Relaxed structures from a DFT study of one K atom on free-standing pristine monolayer 1H-MoTe2

They can include metastable forms and reference structures, such as a clean host or a free molecule. Learned potentials proposed many of the starting structures, and made any amorphous part.

A slab (1 K, 21 Mo and 42 Te atoms, net moment 1 μB), relaxed in r2SCAN+rVV10:
64
Lattice="15.928 3.0653 0 -10.6187 12.2614 0 0 0 18" pbc="T T F"
Te 5.316 1.037 5.845
Te -3.549 4.106 5.842
Te -0.003 4.108 5.844
Te 3.542 4.106 5.843
Te 7.078 4.101 5.843
Te 10.61 4.103 5.841
Te -5.312 7.168 5.844
Te -1.774 7.166 5.846
Te 1.768 7.165 5.846
Te 5.308 7.165 5.844
Te 8.846 7.165 5.844
Te -7.075 10.23 5.842
Te -3.539 10.232 5.846
Te -0.001 10.229 5.845
Te 3.534 10.225 5.842
Te 7.08 10.225 5.845
Te -1.769 13.298 5.846
Te 1.763 13.292 5.844
Te 1.777 1.039 5.852
Te 14.149 4.105 5.855
Te 5.309 13.287 5.851
Mo 0.001 2.072 7.636
Mo 3.557 2.07 7.639
Mo 7.082 2.06 7.639
Mo 10.617 2.064 7.64
Mo -1.779 5.122 7.64
Mo 1.771 5.123 7.64
Mo 5.311 5.124 7.639
Mo 8.844 5.121 7.639
Mo 12.363 5.136 7.64
Mo -7.08 8.189 7.64
Mo -3.543 8.189 7.639
Mo -0.003 8.186 7.639
Mo 3.538 8.185 7.639
Mo 7.078 8.183 7.639
Mo 10.613 8.191 7.639
Mo -8.838 11.245 7.637
Mo 1.768 11.249 7.64
Mo 5.305 11.23 7.639
Mo -5.309 11.253 7.64
Mo -1.768 11.253 7.639
Mo 3.527 14.307 7.636
Te 1.786 1.045 9.404
Te 5.321 1.037 9.432
Te -3.551 4.11 9.434
Te -0.003 4.11 9.43
Te 3.545 4.111 9.433
Te 7.077 4.101 9.433
Te 10.605 4.103 9.435
Te 14.139 4.11 9.4
Te -5.311 7.168 9.432
Te -1.775 7.167 9.431
Te 1.767 7.166 9.431
Te 5.309 7.165 9.432
Te 8.845 7.165 9.432
Te -7.072 10.228 9.433
Te -3.538 10.231 9.431
Te -0.003 10.228 9.432
Te 3.532 10.22 9.434
Te 7.082 10.221 9.431
Te -1.769 13.297 9.431
Te 1.761 13.291 9.431
Te 5.309 13.276 9.405
K 15.919 3.074 12.159

A slab (1 K, 21 Mo and 42 Te atoms, net moment 1 μB), relaxed in r2SCAN+rVV10:
64
Lattice="15.928 3.0653 0 -10.6187 12.2614 0 0 0 18" pbc="T T F"
Te 1.768 1.058 5.867
Te 5.316 1.059 5.855
Te -3.546 4.119 5.856
Te -0.006 4.123 5.854
Te 3.541 4.122 5.854
Te 7.081 4.119 5.857
Te 10.615 4.122 5.856
Te 14.148 4.124 5.855
Te -5.31 7.18 5.853
Te -1.774 7.186 5.854
Te 1.768 7.182 5.854
Te 5.31 7.181 5.856
Te 8.845 7.182 5.856
Te -7.078 10.249 5.867
Te 3.537 10.245 5.854
Te 7.078 10.24 5.856
Te -3.536 10.252 5.854
Te 0.001 10.251 5.854
Te -1.77 13.319 5.855
Te 1.764 13.317 5.854
Te 5.305 13.313 5.867
Mo -1.776 5.144 7.648
Mo 1.768 5.138 7.648
Mo -3.543 8.207 7.648
Mo -0.002 8.207 7.646
Mo 3.539 8.202 7.648
Mo -5.297 11.281 7.65
Mo -1.767 11.275 7.648
Mo 1.77 11.273 7.648
Mo -0.018 2.085 7.65
Mo 3.553 2.085 7.651
Mo 7.083 2.079 7.653
Mo 10.616 2.08 7.65
Mo 5.311 5.14 7.65
Mo 8.847 5.141 7.652
Mo 12.381 5.143 7.653
Mo -7.08 8.19 7.65
Mo 7.078 8.2 7.653
Mo 10.613 8.204 7.65
Mo -8.85 11.272 7.657
Mo 5.308 11.254 7.65
Mo 3.524 14.345 7.65
Te 1.767 1.081 9.418
Te 5.317 1.06 9.445
Te -3.544 4.122 9.442
Te -0.008 4.13 9.441
Te 3.541 4.129 9.443
Te 7.08 4.122 9.445
Te 10.613 4.121 9.446
Te 14.146 4.125 9.445
Te -5.305 7.177 9.442
Te -1.772 7.188 9.439
Te 1.766 7.183 9.438
Te 5.307 7.181 9.443
Te 8.848 7.181 9.445
Te -7.058 10.238 9.419
Te 0.001 10.249 9.439
Te 3.532 10.24 9.441
Te 7.078 10.239 9.444
Te -3.529 10.25 9.44
Te -1.768 13.316 9.443
Te 1.758 13.314 9.442
Te 5.285 13.302 9.419
K -8.85 11.273 12.146

A slab (1 K, 21 Mo and 42 Te atoms, net moment 1 μB), relaxed in r2SCAN+rVV10:
64
Lattice="15.928 3.0653 0 -10.6187 12.2614 0 0 0 18" pbc="T T F"
Te 4.75 12.992 6.916
Te 3.578 4.298 7.092
Te -3.378 10.119 7.089
Te 3.38 10.087 7.15
Te 1.806 1.246 7.178
Te 0.001 4.13 7.156
Te 7.075 4.119 7.206
Te 10.593 4.082 7.211
Te -5.239 7.096 7.173
Te -1.777 7.085 7.193
Te 1.714 7.136 7.188
Te 12.401 7.088 7.2
Te 5.33 7.221 7.203
Te 8.845 7.192 7.214
Te -6.859 10.145 7.171
Te -0.042 10.158 7.188
Te 1.543 13.211 7.169
Te -1.857 13.261 7.182
Te 14.187 3.985 7.256
Te 7.026 10.327 7.252
Te -5.352 13.27 7.27
Mo 7.064 2.065 8.999
Mo -0.023 2.185 8.999
Mo 3.541 2.474 8.999
Mo -1.757 5.061 8.999
Mo 1.768 5.116 8.999
Mo 8.835 5.137 8.999
Mo 12.394 5.06 8.999
Mo 5.316 5.177 8.999
Mo -6.945 8.097 8.999
Mo -0.05 8.132 8.999
Mo 3.468 8.112 8.999
Mo -3.496 8.153 8.999
Mo 7.076 8.244 8.999
Mo 10.665 8.157 8.999
K -9.4 10.872 9.001
Mo -4.954 11.021 8.999
Mo 5.028 11.089 8.999
Mo -1.778 11.206 8.999
Mo 1.672 11.169 8.999
Mo -7.267 12.164 9
Mo 3.265 14.143 8.999
Mo -0.145 14.276 8.999
Te 14.187 3.985 10.742
Te 7.026 10.327 10.746
Te -5.352 13.27 10.728
Te 1.806 1.248 10.821
Te 0.001 4.13 10.842
Te 7.075 4.119 10.792
Te 10.593 4.082 10.787
Te -5.239 7.096 10.825
Te -1.777 7.085 10.804
Te 1.714 7.136 10.809
Te 12.401 7.088 10.798
Te 5.33 7.221 10.794
Te 8.845 7.192 10.784
Te -6.858 10.145 10.828
Te 3.38 10.086 10.848
Te -0.042 10.158 10.809
Te 1.542 13.211 10.829
Te -1.857 13.261 10.815
Te 3.578 4.299 10.905
Te -3.378 10.119 10.909
Te 4.749 12.991 11.084

A slab (1 K, 21 Mo and 42 Te atoms, net moment 1 μB), relaxed in r2SCAN+rVV10:
64
Lattice="15.928 3.0653 0 -10.6187 12.2614 0 0 0 18" pbc="T T F"
K -8.709 11.324 5.792
Te 5.107 13.156 8.1
Te 3.5 10.172 8.339
Te 1.669 13.27 8.313
Te 10.573 4.049 8.43
Te 14.165 4.112 8.413
Te -0.001 4.179 8.416
Te 3.492 4.187 8.403
Te -5.251 7.087 8.432
Te -1.778 7.14 8.44
Te 5.291 7.144 8.44
Te 8.852 7.102 8.441
Te 12.4 7.118 8.415
Te 1.738 7.176 8.427
Te -3.507 10.15 8.389
Te -0.031 10.219 8.426
Te 7.128 10.154 8.364
Te 7.005 4.024 8.461
Te -1.876 13.263 8.455
Te 1.632 1.063 8.59
Te -7.156 10.103 8.599
Te -5.541 13.173 8.66
Mo 5.321 11.173 10.061
Mo 3.462 14.251 10.069
Mo -1.774 5.104 10.237
Mo 8.798 5.059 10.231
Mo 12.366 5.077 10.203
Mo 10.662 8.116 10.225
Mo -0.016 8.178 10.228
Mo 3.5 8.189 10.213
Mo 7.075 8.164 10.205
Mo -1.809 11.216 10.239
Mo 1.781 11.272 10.153
Mo -0.038 14.255 10.21
Mo 6.993 2.006 10.28
Mo -0.095 2.244 10.277
Mo 3.372 2.363 10.336
Mo 5.265 5.108 10.251
Mo 1.753 5.169 10.267
Mo -3.514 8.162 10.254
Mo -5.143 10.963 10.323
Mo 8.904 11.045 10.255
Mo -7.597 11.989 10.469
Te 5.715 13.506 11.454
Te 3.584 10.301 11.944
Te 10.597 4.043 12.002
Te 14.149 3.996 11.956
Te -1.758 7.141 12.039
Te 8.836 7.125 12.002
Te 12.397 7.083 12.028
Te 1.757 7.232 12.048
Te 5.299 7.193 12.009
Te 7.015 10.216 11.985
Te 0.041 10.252 11.987
Te -5.481 13.196 12.026
Te -1.809 13.264 12.034
Te 1.811 13.277 11.976
Te 7.031 4.061 12.05
Te -0.036 4.212 12.107
Te -5.249 7.044 12.06
Te 1.646 1.297 12.207
Te 3.52 4.274 12.17
Te -6.937 9.986 12.178
Te -3.415 10.133 12.156

A slab (21 Mo and 42 Te atoms), relaxed in r2SCAN+rVV10:
63
Lattice="15.928 3.0653 0 -10.6187 12.2614 0 0 0 18" pbc="T T F"
Te 1.768 1.055 7.203
Te 5.309 1.054 7.203
Te -3.542 4.12 7.205
Te -0.002 4.12 7.203
Te 3.538 4.119 7.204
Te 7.078 4.119 7.206
Te 10.617 4.12 7.205
Te 14.156 4.121 7.203
Te -5.312 7.184 7.203
Te -1.772 7.185 7.204
Te 1.768 7.184 7.204
Te 5.307 7.183 7.205
Te 8.846 7.184 7.205
Te -7.081 10.25 7.202
Te 3.537 10.249 7.203
Te 7.076 10.249 7.204
Te -3.54 10.25 7.204
Te -0.001 10.25 7.203
Te -1.77 13.316 7.204
Te 1.768 13.316 7.204
Te 5.307 13.316 7.202
Mo -0.002 2.077 8.999
Mo 3.539 2.075 8.999
Mo 7.079 2.074 9.001
Mo 10.617 2.077 9.001
Mo -1.771 5.142 9
Mo 1.768 5.14 9
Mo 5.307 5.14 9.001
Mo 8.847 5.141 9.002
Mo 12.387 5.142 9.001
Mo -7.082 8.207 8.999
Mo -3.542 8.206 9
Mo -0.002 8.207 9
Mo 3.538 8.206 9
Mo 7.076 8.205 9.001
Mo 10.615 8.207 9.001
Mo -8.85 11.272 8.997
Mo -5.311 11.271 8.999
Mo -1.77 11.272 9
Mo 1.769 11.272 9
Mo 5.307 11.272 8.999
Mo 3.539 14.339 8.999
Te 1.768 1.054 10.794
Te 5.308 1.053 10.796
Te -3.542 4.121 10.797
Te -0.002 4.12 10.796
Te 3.537 4.118 10.797
Te 7.077 4.118 10.797
Te 10.618 4.12 10.798
Te 14.157 4.12 10.796
Te -5.312 7.186 10.796
Te -1.772 7.186 10.796
Te 1.768 7.184 10.796
Te 5.306 7.184 10.797
Te 8.846 7.185 10.798
Te -7.081 10.25 10.795
Te -3.541 10.25 10.795
Te -0.001 10.25 10.797
Te 3.538 10.25 10.796
Te 7.076 10.25 10.795
Te -1.77 13.315 10.798
Te 1.77 13.316 10.796
Te 5.308 13.316 10.795
